Relaxed surfaces of Zr8C5 (R-3m)

Miller indices refer to the conventional cell with roughly a = 6.7 Å, c = 16.3 Å. A slab's termination, or an adsorbate's site, needn't be the most stable one. Unless it was free, the lattice is the bulk crystal's, which may come from another functional.

A (01-12) slab (10 C and 16 Zr atoms), relaxed in RPBE with the first 13 atoms held:
26
Lattice="6.6958 0 0 0 6.6992 0 0 0 22.2279" pbc="T T F"
C 6.665 0 6.304
Zr 5.114 1.745 6.329
C 0.032 3.35 6.271
C 3.421 3.35 6.305
Zr 5.114 4.954 6.329
Zr 1.648 1.727 6.414
Zr 1.648 4.972 6.414
Zr 0.094 3.35 8.616
Zr 0.091 0 8.68
Zr 3.264 0 8.742
C 1.679 1.675 8.679
Zr 3.267 3.35 8.677
C 1.679 5.024 8.679
C 0.009 0 11.035
C 3.368 0 11.028
Zr 1.744 1.625 10.997
Zr 5.006 1.63 11.035
C 3.375 3.35 11.034
Zr 1.744 5.075 10.997
Zr 5.006 5.07 11.035
Zr 6.623 0 13.246
Zr 3.462 3.35 13.24
Zr 3.503 0 13.294
C 5.052 1.691 13.394
Zr 6.549 3.35 13.372
C 5.052 5.008 13.394

A (01-12) slab (10 C and 16 Zr atoms), relaxed in RPBE with the first 13 atoms held:
26
Lattice="6.6958 0 0 0 6.6992 0 0 0 22.2279" pbc="T T F"
C 5.026 1.69 6.283
Zr 6.523 3.35 6.31
C 5.026 5.01 6.283
Zr 3.477 0 6.399
Zr 6.61 0 6.453
Zr 3.432 3.35 6.458
Zr 4.987 1.631 8.62
Zr 4.987 5.068 8.62
C 0.007 0 8.681
C 3.355 0 8.681
Zr 1.723 1.631 8.742
C 3.355 3.35 8.681
Zr 1.723 5.068 8.742
Zr 0.075 0 11.026
Zr 3.243 0 10.988
Zr 3.258 3.35 11.028
C 1.669 1.672 11.055
Zr 0.076 3.35 11.062
C 1.669 5.028 11.055
Zr 1.626 1.73 13.302
Zr 1.626 4.969 13.302
C 6.644 0 13.41
Zr 5.095 1.745 13.375
C 0.009 3.35 13.421
C 3.401 3.35 13.41
Zr 5.095 4.954 13.375

A (01-12) slab with CO added as an adsorbate (11 C, 1 O and 16 Zr atoms), relaxed in RPBE with the first 13 atoms held:
28
Lattice="6.6958 0 0 0 6.6992 0 0 0 22.2279" pbc="T T F"
C 6.665 0 6.304
Zr 5.114 1.745 6.329
C 0.032 3.35 6.271
C 3.421 3.35 6.305
Zr 5.114 4.954 6.329
Zr 1.648 1.727 6.414
Zr 1.648 4.972 6.414
Zr 0.094 3.35 8.616
Zr 0.091 0 8.68
Zr 3.264 0 8.742
C 1.679 1.675 8.679
Zr 3.267 3.35 8.677
C 1.679 5.024 8.679
C 0.009 0.005 11.042
C 3.362 0.002 11.043
Zr 1.742 1.632 10.986
C 3.392 3.348 11.042
Zr 1.737 5.05 11.037
Zr 4.993 5.081 11.012
Zr 4.995 1.639 11.084
Zr 6.653 6.68 13.248
Zr 3.415 3.418 13.313
C 5.048 5.038 13.338
Zr 3.466 6.663 13.303
C 5.068 1.73 13.401
Zr 6.649 3.44 13.452
C 1.692 5.113 13.589
O 1.692 3.981 14.555

A (01-12) slab with CO added as an adsorbate (11 C, 1 O and 16 Zr atoms), relaxed in RPBE with the first 13 atoms held:
28
Lattice="6.6958 0 0 0 6.6992 0 0 0 22.2279" pbc="T T F"
C 5.026 1.69 6.283
Zr 6.523 3.35 6.31
C 5.026 5.01 6.283
Zr 3.477 0 6.399
Zr 6.61 0 6.453
Zr 3.432 3.35 6.458
Zr 4.987 1.631 8.62
Zr 4.987 5.068 8.62
C 0.007 0 8.681
C 3.355 0 8.681
Zr 1.723 1.631 8.742
C 3.355 3.35 8.681
Zr 1.723 5.068 8.742
Zr 0.07 0 11.004
Zr 3.27 3.35 11.002
Zr 3.275 0 11.05
C 1.663 1.681 11.063
Zr 0.06 3.35 11.095
C 1.663 5.018 11.063
C 0.051 0 13.348
C 3.389 0 13.327
Zr 1.638 1.702 13.288
C 6.693 3.35 13.35
Zr 1.638 4.997 13.288
C 3.432 3.35 13.37
Zr 5.038 1.665 13.486
Zr 5.038 5.034 13.486
O 4.035 0 14.602
